Relaxed structures: Pna21 ZnSiN2(100) on P63mc AlN(10-10)

1 cell of ZnSiN2(100) on 2 of AlN(10-10), with [001] along [0001]; the film is strained by −0.7% and −0.9% in the plane and +0.6% along its normal. The learned potential PET-MAD placed the film on the substrate, for up to three pairs of terminations. DFT then relaxed up to 6 Å on each side of the interface, with the rest of the substrate held and the rest of the film rigid, and the same atoms of each slab alone.

The interface (28 Al, 56 N, 14 Si and 14 Zn atoms), relaxed in r2SCAN+rVV10:
112
Lattice="0 4.9718 0 -6.2031 0 0 0 0 50.4" pbc="T T F"
N -3.103 3.088 7.461
N -0.002 3.088 7.461
Al -3.104 4.838 7.658
Al -0.003 4.838 7.658
Al -4.653 2.504 8.228
Al -1.552 2.504 8.228
N -4.655 0.605 8.291
N -1.553 0.605 8.291
N -4.654 3.065 10.101
N -1.552 3.065 10.101
Al -4.654 4.949 10.137
Al -1.552 4.949 10.137
N -3.103 0.586 10.987
N -0.002 0.586 10.987
Al -3.103 2.49 10.983
Al -0.001 2.49 10.983
N -3.102 3.066 12.782
N 0 3.066 12.782
Al -3.102 4.963 12.782
Al 0 4.963 12.782
N -4.652 0.58 13.677
N -1.551 0.58 13.677
Al -4.652 2.478 13.677
Al -1.551 2.478 13.677
N -4.652 3.066 15.468
N -1.551 3.066 15.468
Al -4.652 4.963 15.468
Al -1.551 4.963 15.468
N -3.102 0.58 16.363
N 0 0.58 16.363
Al -3.102 2.478 16.363
Al 0 2.478 16.363
N -3.102 3.066 18.154
N 0 3.066 18.154
Al -3.102 4.963 18.154
Al 0 4.963 18.154
N -4.652 0.58 19.049
N -1.551 0.58 19.049
Al -4.652 2.478 19.049
Al -1.551 2.478 19.049
N -4.657 3.066 20.848
N -1.547 3.066 20.834
Al -4.652 4.968 20.85
Al -1.55 4.959 20.831
N -3.082 0.58 21.736
N -0.018 0.58 21.738
Al -3.095 2.476 21.724
Al -0.008 2.477 21.744
N -3.082 3.069 23.503
Al -6.187 4.962 23.527
Al -3.109 4.959 23.528
N -0.023 3.071 23.551
N -4.652 0.605 24.297
Al -4.64 2.456 24.393
Al -1.569 2.507 24.437
N -1.526 0.576 24.539
Si -1.597 0.019 26.23
N -4.545 2.959 26.167
N -1.737 3.22 26.219
Zn -4.679 4.958 26.187
N -2.961 0.752 26.968
Si -3.152 2.482 27.028
Zn -0.015 2.487 27.096
N -0.208 0.46 27.183
N -3.238 2.966 28.705
Zn -3.101 0.009 28.835
Si -0.017 0.003 28.865
N -6.052 3.249 28.967
N -4.823 0.767 29.546
Si -4.646 2.495 29.637
Zn -1.552 2.49 29.713
N -1.389 0.478 29.834
N -4.492 2.971 31.311
Zn -4.666 0.018 31.444
Si -1.55 0.005 31.503
N -1.707 3.245 31.588
N -2.946 0.762 32.182
Zn -6.199 2.5 32.33
Si -3.108 2.491 32.266
N -0.167 0.477 32.461
N -3.268 2.963 33.939
Zn -3.096 0.012 34.071
Si -0.005 0.006 34.135
N -6.047 3.249 34.217
N -4.807 0.76 34.812
Si -4.652 2.491 34.897
Zn -1.563 2.502 34.957
N -1.39 0.484 35.089
N -4.492 2.971 36.569
Zn -4.666 0.018 36.702
Si -1.55 0.005 36.761
N -1.707 3.245 36.846
N -2.946 0.762 37.44
Si -3.108 2.491 37.524
Zn -6.199 2.5 37.588
N -0.167 0.477 37.72
N -3.267 2.973 39.202
Zn -3.098 0.023 39.346
Si -0.009 0.021 39.402
N -6.054 3.255 39.469
N -4.808 0.767 40.059
Si -4.667 2.479 40.113
Zn -1.536 2.477 40.141
N -1.407 0.463 40.344
N -4.492 2.991 41.812
Zn -4.683 0.004 42.111
Si -1.468 0.039 42.096
N -1.657 3.261 42.158
Si -3.038 2.361 42.388
N -2.943 0.754 42.654
Zn -6.196 2.339 42.73
N -0.114 0.479 42.968

The strained slab of Pna21 ZnSiN2(100) alone (28 N, 14 Si and 14 Zn atoms), relaxed in r2SCAN+rVV10:
56
Lattice="0 4.9718 0 -6.2031 0 0 0 0 30.24" pbc="T T F"
N -4.555 2.971 6.664
Zn -4.671 4.838 6.896
N -1.721 3.248 6.962
Si -1.623 4.855 7.226
N -3.001 0.784 7.472
Zn -6.188 2.495 7.529
Si -3.193 2.531 7.525
N -0.173 0.505 7.821
N -3.252 2.948 9.285
Si -6.195 4.964 9.515
Zn -3.123 4.959 9.487
N -6.052 3.252 9.572
N -4.807 0.77 10.163
Si -4.647 2.506 10.229
Zn -1.56 2.502 10.282
N -1.391 0.482 10.43
N -4.49 2.968 11.914
Zn -4.663 0.014 12.047
Si -1.548 0.002 12.106
N -1.705 3.241 12.191
N -2.943 0.759 12.785
Zn -6.197 2.496 12.933
Si -3.105 2.488 12.87
N -0.165 0.473 13.065
N -3.266 2.959 14.543
Zn -3.094 0.009 14.674
Si -0.003 0.003 14.738
N -6.045 3.245 14.821
N -4.805 0.756 15.416
Si -4.649 2.488 15.5
Zn -1.56 2.498 15.56
N -1.388 0.48 15.692
N -4.49 2.968 17.173
Zn -4.663 0.014 17.306
Si -1.548 0.002 17.364
N -1.705 3.241 17.45
N -2.943 0.759 18.043
Si -3.105 2.488 18.128
Zn -6.197 2.496 18.191
N -0.165 0.473 18.323
N -3.264 2.97 19.805
Zn -3.096 0.019 19.95
Si -0.006 0.018 20.005
N -6.051 3.252 20.073
N -4.806 0.763 20.662
Si -4.665 2.475 20.717
Zn -1.533 2.473 20.744
N -1.404 0.46 20.948
N -4.49 2.988 22.415
Zn -4.681 0.001 22.715
Si -1.466 0.036 22.7
N -1.655 3.258 22.762
Si -3.035 2.358 22.991
N -2.941 0.751 23.258
Zn -6.194 2.336 23.333
N -0.112 0.476 23.571
